Relaxed structures: Pm-3m FeCo(110) on P63/mmc PtSb(10-10)

2 cells of FeCo(110) on 1 of PtSb(10-10), with [1-10] along [1-210]; the film is strained by +4.0% and −2.4% in the plane and −0.9% along its normal. The learned potential PET-MAD placed the film on the substrate, for up to three pairs of terminations. DFT then relaxed up to 6 Å on each side of the interface, with the rest of the substrate held and the rest of the film rigid, and the same atoms of each slab alone.

The interface (12 Co, 12 Fe, 8 Pt and 8 Sb atoms), relaxed in r2SCAN+rVV10:
40
Lattice="4.16 0 0 0 5.5203 0 0 0 38.4" pbc="T T F"
Sb 0 1.378 6.841
Pt 2.074 0.005 8.056
Pt 2.078 2.747 8.054
Sb 4.159 4.137 9.097
Sb 2.08 1.378 10.381
Pt 0 2.765 11.544
Pt 4.159 5.516 11.541
Sb 2.08 4.14 12.73
Sb 0 1.38 13.931
Pt 2.08 0.013 14.976
Pt 2.088 2.742 15.314
Sb 0.006 4.244 16.205
Sb 2.098 1.593 17.761
Pt 0.017 5.494 18.467
Pt 0.033 2.535 19.52
Sb 2.103 4.282 19.671
Fe 0.036 1.078 21.613
Co 2.121 2.497 21.711
Fe 0.035 3.933 21.725
Co 2.117 5.287 21.915
Fe 2.123 1.157 23.743
Co 0.044 2.503 23.692
Fe 2.123 3.865 23.74
Co 0.043 5.281 23.739
Fe 0.047 1.133 25.732
Co 2.128 2.511 25.742
Fe 0.047 3.89 25.72
Co 2.127 5.271 25.736
Fe 2.131 1.131 27.73
Co 0.051 2.51 27.73
Fe 2.131 3.891 27.73
Co 0.051 5.271 27.73
Fe 0.051 1.131 29.712
Co 2.131 2.51 29.712
Fe 0.051 3.891 29.712
Co 2.131 5.271 29.712
Fe 2.131 1.131 31.694
Co 0.051 2.51 31.694
Fe 2.131 3.891 31.694
Co 0.051 5.271 31.694

The slab of P63/mmc PtSb(10-10) alone (8 Pt and 8 Sb atoms), relaxed in r2SCAN+rVV10:
16
Lattice="4.16 0 0 0 5.5203 0 0 0 26.88" pbc="T T F"
Sb 0 1.378 6.949
Pt 2.074 0.005 8.163
Pt 2.078 2.747 8.162
Sb 4.159 4.137 9.205
Sb 2.08 1.378 10.489
Pt 4.159 5.516 11.649
Pt 0 2.765 11.652
Sb 2.08 4.14 12.838
Sb 0 1.38 14.039
Pt 2.08 0.009 15.248
Pt 2.08 2.752 15.252
Sb 0 4.141 16.381
Sb 2.08 1.382 17.724
Pt 0 2.771 18.729
Pt 0 5.512 18.728
Sb 2.08 4.142 19.925

The strained slab of Pm-3m FeCo(110) alone (12 Co and 12 Fe atoms), relaxed in r2SCAN+rVV10:
24
Lattice="4.16 0 0 0 5.5203 0 0 0 23.04" pbc="T T F"
Fe 0.499 1.191 6.506
Fe 0.499 3.951 6.506
Co 2.579 2.571 6.583
Co 2.579 5.331 6.583
Fe 2.581 1.191 8.485
Co 0.501 2.571 8.509
Fe 2.581 3.951 8.485
Co 0.501 5.331 8.509
Fe 0.498 1.191 10.508
Co 2.578 2.571 10.516
Fe 0.498 3.951 10.508
Co 2.578 5.331 10.516
Fe 2.58 1.191 12.511
Co 0.5 2.571 12.511
Fe 2.58 3.951 12.511
Co 0.5 5.331 12.511
Fe 0.5 1.191 14.493
Co 2.58 2.571 14.493
Fe 0.5 3.951 14.493
Co 2.58 5.331 14.493
Fe 2.58 1.191 16.475
Co 0.5 2.571 16.475
Fe 2.58 3.951 16.475
Co 0.5 5.331 16.475
